Relaxed structures from a DFT study of the aqueous cleavage of the Si-O bond of Si(OH)F2-OSiH3 (a cluster model of SiO2) by OH⁻; 3 further explicit waters

They can include metastable forms and fragments. Learned potentials proposed many of the starting structures.

The reactants' complex (2 F, 11 H, 6 O and 2 Si atoms, charge -1, singlet), relaxed in B3LYP-D4 in a continuum of water:
21
pbc="F F F"
O 0.474 -0.398 -0.493
Si 0.303 -1.951 -0.43
F 1.71 -2.74 -0.304
F -0.302 -2.573 -1.795
O -0.625 -2.539 0.762
Si -1.616 -2.191 2.034
O -0.627 1.414 1.134
O 2.693 1.119 -0.014
O 0.29 1.243 -2.594
O 0.673 3.221 -0.614
H 2.249 1.975 -0.163
H -0.83 -1.58 3.131
H -2.683 -1.257 1.603
H -2.216 -3.464 2.493
H 0.167 2.736 0.075
H 1.958 0.475 -0.169
H -0.268 0.69 0.551
H 0.318 0.569 -1.86
H -1.587 1.385 1.008
H -0.613 1.202 -2.942
H 0.531 2.663 -1.411

The products' complex (2 F, 11 H, 6 O and 2 Si atoms, charge -1, singlet), relaxed in B3LYP-D4 in a continuum of water:
21
pbc="F F F"
O 0.482 -0.787 -1.589
Si 0.157 -1.912 -0.373
F 1.818 -2.003 -0.048
F -1.546 -1.799 -0.705
O -0.782 2.625 1.248
Si -1.99 1.984 0.326
O 0.14 -3.552 -0.71
O 2.251 1.199 -0.959
O -0.096 -1.347 1.197
O 1.313 1.015 1.642
H -0.737 -3.88 -0.956
H -3.028 3.034 0.196
H -2.585 0.781 0.966
H -1.507 1.598 -1.025
H -0.315 -0.431 -2.008
H 1.766 1.112 0.771
H 3.149 0.872 -1.119
H 0.868 0.138 1.578
H -1.027 -1.164 1.391
H 1.654 0.467 -1.255
H 0.015 2.047 1.43

An intermediate (2 F, 11 H, 6 O and 2 Si atoms, charge -1, singlet), relaxed in B3LYP-D4 in a continuum of water:
21
pbc="F F F"
O 1.313 -1.036 0.09
Si -0.117 -0.818 0.948
F -0.721 0.098 -0.391
F 0.523 -1.695 2.282
O -1.343 -1.932 0.776
Si -2.623 -2.092 -0.243
O 0.42 2.268 -1.644
O 2.672 0.635 -1.612
O 0.537 3.063 1.083
O -0.362 0.533 1.916
H 1.968 -1.56 0.574
H -3.34 -3.329 0.154
H -3.559 -0.945 -0.134
H -2.186 -2.231 -1.655
H 1.29 1.818 -1.75
H 0.553 2.933 0.11
H 2.814 0.151 -2.44
H -0.137 1.547 -1.291
H 0.215 2.196 1.415
H -0.104 0.392 2.838
H 2.186 0.004 -1.027

An intermediate (2 F, 11 H, 6 O and 2 Si atoms, charge -1, singlet), relaxed in B3LYP-D4 in a continuum of water:
21
pbc="F F F"
O 1.52 -0.089 0.522
Si 0.161 0.204 1.37
F 0.805 -0.391 2.817
F -0.037 1.682 2.048
O -1.107 -0.857 1.382
Si -1.586 -2.106 2.344
O -0.677 -0.586 -2.243
O -0.727 1.004 -0.138
O 1.688 0.379 -2.01
O 0.848 2.716 -1.384
H 1.598 0.092 -0.483
H -0.549 -3.165 2.404
H -1.887 -1.636 3.718
H -2.818 -2.667 1.742
H 0.31 -0.317 -2.274
H -0.219 1.767 -0.555
H -0.859 0.353 -0.895
H 2.51 0.124 -2.453
H 1.283 1.868 -1.754
H 0.43 3.154 -2.14
H -0.686 -1.529 -2.019
